Relaxed crystal structures

PbCoCl4 (I-42d), relaxed in r2SCAN+U+rVV10:
{"group": "I-42d", "cell": {"a": 8.994, "c": 8.079}, "sites": [["Pb", "4a", 0, 0, 0], ["Co", "4b", 0, 0, 0.5], ["Cl", "16e", 0.0533, 0.1823, 0.3154]]}

K2CoCl6 (Fm-3m), relaxed in r2SCAN+U+rVV10:
{"group": "Fm-3m", "cell": {"a": 9.438}, "sites": [["K", "8c", 0.25, 0.25, 0.25], ["Co", "4a", 0, 0, 0], ["Cl", "24e", 0.2374, 0, 0]]}

NiCoCl4 (Imma), relaxed in r2SCAN+U+rVV10:
{"group": "Imma", "cell": {"a": 6.979, "b": 7.021, "c": 9.947}, "sites": [["Co", "4a", 0, 0, 0], ["Ni", "4c", 0.25, 0.25, 0.25], ["Cl", "8h", 0, 0.0137, 0.2452], ["Cl", "8i", 0.244, 0.25, 0.0079]]}
